Relaxed point defects in ScLa3O6 (Ia-3)

Each is one defect in a periodic cell, named by the atoms that it adds and removes. Nearby atoms may have rearranged, and its site needn't be the most stable one. Unless it was free, the lattice is the bulk crystal's, which may come from another functional.

La in place of one O atom (La25O47Sc8, charge +4, atomic moments summing to 0.3 μB), loosely relaxed in r2SCAN:
80
Lattice="0 0 -11 0 11 0 11 0 0" pbc="T T T"
La 8.354 0.296 -10.987
La 2.654 5.201 -10.997
La 10.982 8.249 -10.721
O 4.436 0.997 -9.94
O 6.626 4.37 -9.927
O 4.063 8.817 -9.719
O 9.995 1.589 -9.565
O 0.984 3.965 -9.598
O 1.637 6.847 -9.645
O 6.818 7.677 -9.593
O 9.358 9.654 -9.631
O 9.49 6.848 -9.311
O 1.465 9.638 -9.308
O 3.822 3.913 -9.067
O 7.196 1.492 -9.035
La 5.352 10.279 -8.57
La 5.774 5.933 -8.368
Sc 2.128 3.089 -8.261
Sc 2.646 8.158 -8.299
Sc 8.825 2.462 -8.233
La 0.104 5.708 -8.154
Sc 8.336 8.311 -8.248
La 10.881 10.816 -8.153
La 5.43 2.567 -8.139
O 1.621 1.406 -7.225
O 9.473 4.116 -7.214
O 4.034 6.886 -7.237
O 7.011 9.646 -7.191
O 7.257 6.891 -6.863
O 1.276 7.331 -6.869
O 9.74 9.192 -6.857
O 3.854 9.689 -6.927
O 9.492 1.304 -6.764
O 1.515 4.24 -6.779
O 6.222 4.069 -6.668
La 5.518 8.27 -5.766
La 0.015 2.76 -5.661
La 8.12 5.151 -5.473
La 2.719 5.897 -5.503
La 8.296 10.634 -5.473
La 2.857 0.283 -5.44
La 10.981 8.236 -5.078
La 5.526 2.787 -4.703
O 7.377 1.404 -4.158
O 3.621 4.101 -4.183
O 9.174 6.851 -4.202
O 1.805 9.639 -4.241
O 1.357 1.723 -4.087
O 9.649 3.763 -4.079
O 4.148 7.308 -4.127
O 6.858 9.203 -4.103
O 1.375 6.822 -3.718
O 9.625 9.662 -3.694
O 4.108 1.315 -3.594
O 6.892 4.155 -3.519
La 5.047 5.591 -2.774
Sc 2.713 8.243 -2.764
Sc 8.283 8.234 -2.766
La 5.939 10.91 -2.758
Sc 8.336 2.731 -2.728
Sc 2.667 2.763 -2.742
La 10.604 5.525 -2.738
La 0.389 10.975 -2.749
O 6.865 6.812 -1.828
O 4.124 9.649 -1.838
O 9.664 1.284 -1.73
O 1.347 4.207 -1.739
O 6.941 1.672 -1.451
O 4.065 3.82 -1.471
O 9.636 7.252 -1.405
O 1.335 9.226 -1.427
O 1.815 1.406 -1.26
O 3.642 6.861 -1.348
O 7.323 9.62 -1.302
O 9.198 4.099 -1.249
La 5.497 8.219 -0.523
La -0.001 2.75 -0.424
La 5.497 2.752 -0.169
La 8.173 5.866 -0.057
La 2.805 10.602 -0.066

Sc in place of one O atom (La24O47Sc9, charge +1), loosely relaxed in r2SCAN:
80
Lattice="0 0 -11 0 11 0 11 0 0" pbc="T T T"
La 8.223 0.332 -10.962
La 2.784 5.168 -10.981
La 5.586 2.863 -10.927
La 10.979 8.239 -10.68
O 1.685 6.817 -9.694
O 4.046 8.924 -9.704
O 9.27 9.652 -9.679
O 9.665 1.766 -9.589
O 1.278 3.745 -9.612
O 7.322 4.075 -9.577
O 6.879 7.522 -9.633
O 3.904 1.427 -9.251
O 9.564 6.815 -9.274
O 1.391 9.678 -9.286
O 6.819 1.425 -8.953
O 4.154 4.009 -8.773
La 5.209 10.526 -8.457
La 5.856 5.723 -8.375
Sc 2.443 2.821 -8.274
Sc 8.409 2.751 -8.258
Sc 2.674 8.174 -8.269
Sc 8.3 8.267 -8.275
La 0.247 5.533 -8.241
La 10.686 10.972 -8.233
Sc 5.371 2.526 -8.035
O 4.095 6.824 -7.27
O 6.927 9.596 -7.275
O 1.453 1.311 -7.198
O 9.533 4.187 -7.193
O 1.272 7.215 -6.909
O 9.708 9.271 -6.905
O 3.698 9.567 -6.911
O 9.309 1.387 -6.804
O 6.553 3.666 -6.841
O 1.636 4.11 -6.821
O 7.24 6.851 -6.828
La 10.979 2.733 -5.77
La 5.49 8.227 -5.804
La 2.787 0.28 -5.48
La 8.176 5.143 -5.451
La 2.744 5.826 -5.526
La 8.21 10.676 -5.535
La 10.979 8.248 -5.162
La 5.525 2.749 -4.766
O 9.248 6.856 -4.238
O 1.762 9.624 -4.223
O 7.351 1.398 -4.084
O 1.31 1.707 -4.096
O 9.679 3.756 -4.081
O 3.662 4.092 -4.132
O 4.168 7.245 -4.123
O 6.806 9.247 -4.122
O 1.37 6.808 -3.793
O 9.615 9.707 -3.798
O 4.088 1.272 -3.649
O 6.906 4.2 -3.592
Sc 2.729 8.225 -2.777
Sc 8.247 8.266 -2.776
La 0.341 10.971 -2.752
Sc 2.677 2.726 -2.721
Sc 8.326 2.744 -2.718
La 5.085 5.531 -2.683
La 10.646 5.532 -2.744
La 5.884 10.933 -2.704
O 6.893 6.889 -1.946
O 4.1 9.615 -1.834
O 9.616 1.29 -1.699
O 1.373 4.186 -1.725
O 6.894 1.829 -1.401
O 4.077 3.593 -1.416
O 3.529 6.871 -1.398
O 9.653 7.261 -1.404
O 1.336 9.267 -1.377
O 7.37 9.611 -1.35
O 9.238 4.129 -1.284
O 1.746 1.358 -1.245
La 10.974 2.756 -0.378
La 5.481 8.17 -0.438
La 8.161 5.86 -0.065
La 2.776 10.608 -0.039

Sc in place of one O atom (La24O47Sc9, charge +3, atomic moments summing to 0.7 μB), loosely relaxed in r2SCAN:
80
Lattice="0 0 -11 0 11 0 11 0 0" pbc="T T T"
La 8.211 0.305 -10.979
La 10.952 8.207 -10.692
O 4.243 1.179 -9.984
O 6.762 4.182 -9.751
O 1.637 6.838 -9.666
O 6.849 7.424 -9.673
O 9.269 9.631 -9.669
O 1.251 3.756 -9.559
O 4.089 9.018 -9.619
O 9.708 1.669 -9.534
O 9.541 6.769 -9.267
O 1.366 9.681 -9.282
O 4.044 4.049 -9.063
O 6.9 1.479 -8.807
La 5.745 5.902 -8.348
Sc 2.629 8.223 -8.259
Sc 8.239 8.25 -8.259
La 5.069 10.719 -8.288
Sc 5.532 2.849 -8.237
Sc 2.542 2.978 -8.193
La 0.205 5.536 -8.21
La 10.661 10.809 -8.227
Sc 8.569 2.526 -8.135
O 6.878 9.597 -7.362
O 9.499 4.109 -7.173
O 3.988 6.876 -7.235
O 4.166 1.908 -7.073
O 1.201 7.203 -6.868
O 9.644 9.182 -6.892
O 3.511 9.627 -6.887
O 9.389 1.299 -6.758
O 6.438 3.868 -6.83
O 1.62 4.021 -6.767
O 7.199 6.89 -6.84
La 5.396 8.314 -5.792
La 10.917 2.744 -5.65
La 8.105 5.155 -5.466
La 2.682 5.854 -5.489
La 8.167 10.568 -5.516
La 2.889 0.263 -5.305
La 10.949 8.227 -5.105
La 5.439 2.679 -4.912
O 7.374 1.373 -4.175
O 3.634 4.083 -4.188
O 9.181 6.83 -4.193
O 1.766 9.616 -4.178
O 1.323 1.721 -4.101
O 9.614 3.733 -4.083
O 4.093 7.28 -4.14
O 6.852 9.052 -4.1
O 6.819 4.11 -3.654
O 1.325 6.795 -3.73
O 9.568 9.647 -3.729
O 4.064 1.382 -3.46
Sc 8.246 2.692 -2.753
La 5.057 5.572 -2.801
Sc 8.238 8.203 -2.756
La 5.875 10.87 -2.826
Sc 2.653 2.758 -2.736
La 10.571 5.495 -2.714
Sc 2.674 8.231 -2.746
La 0.303 10.959 -2.728
O 6.828 6.773 -1.753
O 4.079 9.638 -1.84
O 9.597 1.231 -1.655
O 1.29 4.201 -1.681
O 6.865 1.654 -1.473
O 4.047 3.854 -1.454
O 9.615 7.205 -1.373
O 1.282 9.211 -1.407
O 1.707 1.383 -1.276
O 9.161 4.045 -1.27
O 3.652 6.873 -1.329
O 7.271 9.607 -1.321
La 5.465 8.245 -0.441
La 10.963 2.719 -0.348
La 5.452 2.747 -0.142
La 2.762 10.613 -0.067
La 2.655 5.182 0
La 8.163 5.801 -0.008

Sc in place of one O atom (La24O47Sc9, charge -1, atomic moments summing to 0.8 μB), loosely relaxed in r2SCAN:
80
Lattice="0 0 -11 0 11 0 11 0 0" pbc="T T T"
La 8.181 0.324 -10.973
La 5.609 2.868 -10.889
La 2.822 5.185 -10.943
La 10.992 8.256 -10.702
O 1.652 6.823 -9.705
O 6.906 7.568 -9.652
O 4.026 8.863 -9.734
O 9.294 9.675 -9.708
O 9.639 1.772 -9.587
O 1.282 3.756 -9.59
O 7.384 4.104 -9.581
O 9.578 6.831 -9.29
O 1.394 9.71 -9.319
O 3.879 1.433 -9.169
O 6.794 1.464 -8.913
O 4.164 4.042 -8.838
La 5.239 10.519 -8.519
La 5.865 5.752 -8.408
Sc 8.373 2.766 -8.251
Sc 2.677 8.195 -8.287
Sc 8.309 8.264 -8.277
Sc 2.46 2.835 -8.22
La 0.232 5.535 -8.244
La 10.689 10.992 -8.249
Sc 5.307 2.539 -7.954
O 4.109 6.841 -7.284
O 6.95 9.589 -7.34
O 1.44 1.321 -7.189
O 9.521 4.194 -7.176
O 3.616 9.573 -6.98
O 7.281 6.883 -6.856
O 1.274 7.205 -6.917
O 9.72 9.288 -6.922
O 9.306 1.389 -6.805
O 6.563 3.687 -6.842
O 1.587 4.139 -6.791
La 10.971 2.727 -5.758
La 5.469 8.3 -5.814
La 8.172 10.695 -5.561
La 2.855 0.303 -5.491
La 8.165 5.167 -5.452
La 2.776 5.815 -5.541
La 0.004 8.275 -5.189
La 5.512 2.722 -4.752
O 9.303 6.855 -4.271
O 1.787 9.652 -4.25
O 7.418 1.406 -4.065
O 1.324 1.729 -4.085
O 9.685 3.78 -4.088
O 3.649 4.113 -4.085
O 4.188 7.257 -4.142
O 6.874 9.17 -4.134
O 1.387 6.811 -3.833
O 9.649 9.73 -3.825
O 6.9 4.199 -3.604
O 4.083 1.336 -3.529
La 10.682 5.534 -2.755
Sc 2.752 8.225 -2.805
Sc 8.28 8.278 -2.81
La 0.36 10.992 -2.761
Sc 2.692 2.748 -2.694
Sc 8.334 2.745 -2.711
La 5.1 5.528 -2.653
La 5.895 10.923 -2.729
O 6.928 6.898 -1.98
O 4.111 9.586 -1.916
O 9.631 1.302 -1.699
O 1.371 4.194 -1.701
O 6.916 1.883 -1.41
O 4.074 3.591 -1.369
O 3.5 6.872 -1.423
O 9.7 7.252 -1.423
O 1.36 9.283 -1.399
O 7.456 9.611 -1.411
O 9.264 4.147 -1.287
O 1.736 1.355 -1.212
La 5.504 8.186 -0.467
La 10.976 2.767 -0.354
La 8.16 5.871 -0.088
La 2.832 10.61 -0.068

Sc in place of one O atom (La24O47Sc9, charge +2, atomic moments summing to 0.3 μB), loosely relaxed in r2SCAN:
80
Lattice="0 0 -11 0 11 0 11 0 0" pbc="T T T"
La 8.255 0.318 -10.979
La 2.766 5.163 -10.977
La 5.6 2.893 -10.947
La 10.992 8.232 -10.677
O 1.698 6.824 -9.684
O 4.065 8.971 -9.699
O 9.282 9.642 -9.675
O 9.674 1.762 -9.591
O 1.288 3.745 -9.607
O 7.223 4.071 -9.589
O 6.885 7.507 -9.634
O 3.97 1.409 -9.349
O 9.574 6.808 -9.277
O 1.393 9.674 -9.28
O 6.827 1.407 -9.01
O 4.173 4.016 -8.864
La 5.848 5.751 -8.365
La 5.234 10.524 -8.439
Sc 8.434 2.716 -8.267
Sc 2.464 2.827 -8.259
Sc 2.679 8.185 -8.261
Sc 8.316 8.263 -8.268
La 0.256 5.535 -8.235
La 10.696 10.96 -8.226
Sc 5.392 2.564 -8.076
O 4.084 6.836 -7.267
O 6.946 9.589 -7.267
O 1.463 1.313 -7.213
O 9.521 4.173 -7.209
O 1.273 7.226 -6.899
O 9.717 9.263 -6.895
O 3.718 9.587 -6.904
O 9.294 1.389 -6.824
O 6.516 3.688 -6.838
O 1.64 4.111 -6.823
O 7.241 6.846 -6.821
La 10.98 2.732 -5.779
La 5.497 8.226 -5.801
La 2.789 0.293 -5.476
La 8.168 5.13 -5.453
La 2.739 5.832 -5.523
La 8.226 10.667 -5.529
La 10.979 8.248 -5.144
La 5.514 2.743 -4.793
O 9.229 6.849 -4.222
O 1.776 9.634 -4.215
O 7.352 1.387 -4.084
O 1.314 1.726 -4.099
O 9.661 3.733 -4.077
O 3.662 4.1 -4.136
O 4.155 7.269 -4.118
O 6.826 9.221 -4.12
O 1.37 6.823 -3.761
O 9.611 9.69 -3.764
O 4.079 1.281 -3.648
O 6.89 4.171 -3.587
Sc 2.713 8.232 -2.769
Sc 8.251 8.251 -2.77
La 0.347 10.984 -2.754
Sc 2.675 2.733 -2.729
Sc 8.314 2.734 -2.727
La 5.07 5.54 -2.72
La 10.63 5.521 -2.741
La 5.881 10.91 -2.743
O 6.89 6.862 -1.903
O 4.109 9.659 -1.756
O 9.612 1.286 -1.693
O 1.368 4.198 -1.716
O 6.837 1.725 -1.374
O 4.092 3.65 -1.42
O 3.56 6.874 -1.391
O 9.65 7.255 -1.397
O 1.33 9.279 -1.374
O 1.751 1.377 -1.256
O 9.21 4.113 -1.279
O 7.298 9.609 -1.316
La 5.465 8.158 -0.451
La 10.979 2.762 -0.377
La 8.179 5.873 -0.049
La 2.755 10.626 -0.017

Sc in place of one O atom (La24O47Sc9, charge +4, atomic moments summing to 0.3 μB), loosely relaxed in r2SCAN:
80
Lattice="0 0 -11 0 11 0 11 0 0" pbc="T T T"
La 10.999 8.217 -10.716
O 6.881 4.235 -9.713
O 1.726 6.828 -9.681
O 6.917 7.507 -9.72
O 4.14 9.019 -9.663
O 9.313 9.632 -9.729
O 9.703 1.689 -9.624
O 1.232 3.745 -9.548
O 9.589 6.815 -9.304
O 1.441 9.657 -9.313
O 4.059 3.792 -9.21
O 6.805 1.562 -8.923
La 5.816 5.973 -8.418
La 5.228 10.662 -8.367
Sc 8.584 2.576 -8.256
Sc 2.66 8.156 -8.338
Sc 8.34 8.292 -8.313
La 10.744 10.902 -8.264
Sc 5.548 2.936 -8.157
La 0.232 5.555 -8.229
Sc 2.428 2.905 -8.108
O 4.032 6.863 -7.296
O 6.92 9.664 -7.328
O 1.416 1.34 -7.248
O 9.497 4.127 -7.25
O 4.307 1.784 -7.113
O 9.32 1.345 -6.853
O 7.271 6.921 -6.92
O 1.274 7.252 -6.926
O 9.709 9.232 -6.935
O 1.643 4.134 -6.768
O 6.326 4.06 -6.767
O 3.871 9.69 -6.802
La 10.956 2.726 -5.755
La 5.495 8.259 -5.808
La 2.795 0.333 -5.502
La 8.146 5.168 -5.497
La 2.732 5.871 -5.516
La 8.269 10.611 -5.521
La 10.986 8.227 -5.158
La 5.453 2.747 -4.899
O 1.769 9.612 -4.255
O 7.295 1.37 -4.243
O 3.638 4.088 -4.16
O 9.205 6.842 -4.234
O 6.843 9.198 -4.156
O 1.308 1.744 -4.089
O 9.636 3.75 -4.134
O 4.155 7.262 -4.148
O 1.372 6.797 -3.771
O 9.623 9.656 -3.768
O 4.078 1.295 -3.682
O 6.869 4.129 -3.649
Sc 2.681 2.731 -2.763
Sc 8.311 2.733 -2.812
La 10.628 5.49 -2.775
La 5.085 5.557 -2.784
Sc 2.728 8.211 -2.823
Sc 8.282 8.225 -2.798
La 5.89 10.919 -2.804
La 0.367 10.955 -2.773
O 4.098 9.6 -1.907
O 6.883 6.797 -1.816
O 9.653 1.247 -1.736
O 1.36 4.168 -1.721
O 6.936 1.697 -1.52
O 4.134 3.751 -1.441
O 9.673 7.23 -1.43
O 1.36 9.201 -1.43
O 7.352 9.594 -1.402
O 9.2 4.063 -1.311
O 3.702 6.831 -1.328
O 1.807 1.347 -1.25
La 5.518 8.254 -0.5
La 10.997 2.712 -0.399
La 2.774 10.493 -0.154
La 8.28 0.268 -0.07
La 5.661 2.819 -0.134
La 8.229 5.854 -0.069
La 2.715 5.101 -0.007

Sc in place of one O atom (La48O95Sc17, charge +5), relaxed in r2SCAN:
160
Lattice="-11 -11 0 -11 0 -11 0 -11 -11" pbc="T T T"
O -12.742 -12.354 -20.651
O -15.127 -14.618 -20.628
O -17.793 -18.063 -20.161
La -16.125 -16.153 -19.296
La -11.342 -10.953 -19.259
Sc -13.672 -13.646 -19.242
Sc -19.508 -19.052 -19.063
O -17.917 -15.171 -18.276
O -15.103 -12.335 -18.258
O -9.566 -9.605 -18.265
O -17.682 -20.232 -18.218
O -15.234 -18.477 -17.926
O -12.281 -12.75 -17.909
O -14.785 -15.145 -17.787
O -12.744 -9.612 -17.819
O -20.306 -17.834 -17.747
La -16.53 -13.708 -16.824
La -11.078 -8.258 -16.813
La -19.281 -16.085 -16.455
La -13.728 -11.386 -16.522
La -8.232 -10.666 -16.499
La -13.782 -16.839 -16.385
La -10.993 -13.757 -16.135
La -16.502 -19.274 -15.974
O -14.738 -9.64 -15.283
O -18.298 -17.902 -15.188
O -12.754 -15.146 -15.179
O -9.208 -12.368 -15.219
O -14.722 -20.614 -15.136
O -12.331 -18.237 -15.078
O -17.859 -14.715 -15.096
O -15.157 -12.821 -15.137
O -9.683 -9.274 -15.14
O -12.333 -7.268 -15.086
O -6.895 -9.721 -14.772
O -15.151 -17.841 -14.716
O -20.659 -15.187 -14.692
O -9.605 -15.164 -14.735
O -12.379 -12.358 -14.736
Sc -13.701 -8.322 -13.906
Sc -19.27 -13.778 -13.761
Sc -13.725 -13.778 -13.767
La -16.159 -11.098 -13.846
La -10.632 -11.027 -13.757
Sc -13.724 -19.248 -13.685
La -16.919 -16.523 -13.729
La -11.327 -16.487 -13.713
Sc -8.268 -13.73 -13.743
La -5.124 -11.008 -13.713
Sc -8.321 -8.262 -13.725
La -11.417 -5.488 -13.726
O -15.119 -15.234 -12.785
O -17.89 -12.366 -12.794
O -6.892 -12.312 -12.76
O -9.707 -6.857 -12.767
O -12.371 -20.654 -12.738
O -9.584 -17.795 -12.677
O -12.378 -9.753 -12.732
O -15.099 -9.398 -12.603
O -12.322 -14.735 -12.384
O -9.666 -12.778 -12.401
O -14.739 -12.423 -12.356
O -4.177 -9.222 -12.364
O -6.886 -7.298 -12.393
O -12.749 -17.879 -12.293
O -18.305 -15.149 -12.328
O -7.273 -15.137 -12.317
O -20.64 -12.72 -12.333
O -3.731 -12.385 -12.309
O -9.276 -9.611 -12.312
O -13.045 -6.968 -12.267
O -12.305 -3.723 -12.34
La -16.488 -13.82 -11.437
La -5.53 -13.721 -11.388
La -11.071 -8.274 -11.369
La -15.858 -7.797 -11.397
La -11.009 -19.237 -11.334
La -19.232 -11.444 -11.11
La -13.795 -10.725 -11.058
La -8.219 -16.888 -10.982
La -13.755 -16.136 -11.002
La -8.254 -11.348 -10.992
La -2.762 -10.611 -10.973
La -8.292 -5.904 -11.002
La -13.689 -5.022 -10.972
La -10.991 -13.74 -10.655
La -5.519 -8.242 -10.619
La -10.975 -2.716 -10.593
O -9.247 -15.138 -9.681
O -17.864 -12.892 -9.687
O -12.785 -12.355 -9.687
O -15.862 -9.634 -9.736
O -7.274 -9.619 -9.663
O -3.747 -6.865 -9.664
O -9.232 -4.104 -9.668
O -15.176 -14.665 -9.605
O -6.842 -12.791 -9.599
O -12.504 -9.21 -9.585
O -1.327 -9.203 -9.597
O -9.747 -7.295 -9.612
O -9.658 -18.241 -9.528
O -14.799 -6.918 -9.485
O -9.563 -1.252 -9.27
O -12.404 -15.138 -9.226
O -9.634 -12.31 -9.234
O -4.123 -9.656 -9.211
O -6.921 -6.815 -9.232
O -12.364 -4.145 -9.202
La -16.808 -11.412 -8.358
Sc -16.406 -8.227 -8.392
Sc -13.721 -13.769 -8.267
Sc -8.283 -13.711 -8.258
La -5.155 -5.479 -8.257
Sc -8.283 -2.817 -8.25
La -10.71 -16.409 -8.213
La -11.367 -10.995 -8.234
La -5.868 -10.997 -8.241
Sc -8.249 -8.269 -8.238
Sc -2.781 -8.226 -8.242
La -10.584 -5.479 -8.24
Sc -13.411 -8.091 -8.1
O -15.086 -12.279 -7.267
O -9.639 -9.675 -7.215
O -1.411 -6.786 -7.21
O -12.342 -6.729 -7.163
O -6.88 -4.156 -7.243
O -9.705 -14.716 -6.866
O -12.314 -12.712 -6.87
O -6.843 -9.249 -6.874
O -4.207 -7.222 -6.867
O -9.659 -3.714 -6.899
O -7.278 -12.38 -6.806
O -12.714 -9.523 -6.783
O -9.219 -6.874 -6.81
O -3.732 -4.093 -6.809
O -7.229 -1.381 -6.85
La -10.908 -8.21 -5.758
La -5.467 -2.773 -5.808
La -13.725 -11.328 -5.455
La -8.257 -10.651 -5.489
La -2.794 -5.846 -5.485
La -8.249 -5.124 -5.501
La -11.022 -13.734 -5.113
La -5.526 -8.248 -5.137
O -7.294 -6.871 -4.155
O -9.262 -12.388 -4.147
O -1.792 -4.105 -4.139
O -6.82 -3.691 -4.12
O -4.151 -1.763 -4.099
O -9.661 -9.218 -4.034
O -12.389 -12.302 -3.693
O -6.891 -9.672 -3.704
O -4.142 -6.882 -3.646
La -5.889 -5.4 -2.814
La -10.638 -10.977 -2.723
Sc -8.22 -8.25 -2.746
Sc -2.742 -2.712 -2.738
O -4.125 -4.212 -1.698
O -6.789 -7.242 -1.401
O -9.18 -9.613 -1.217
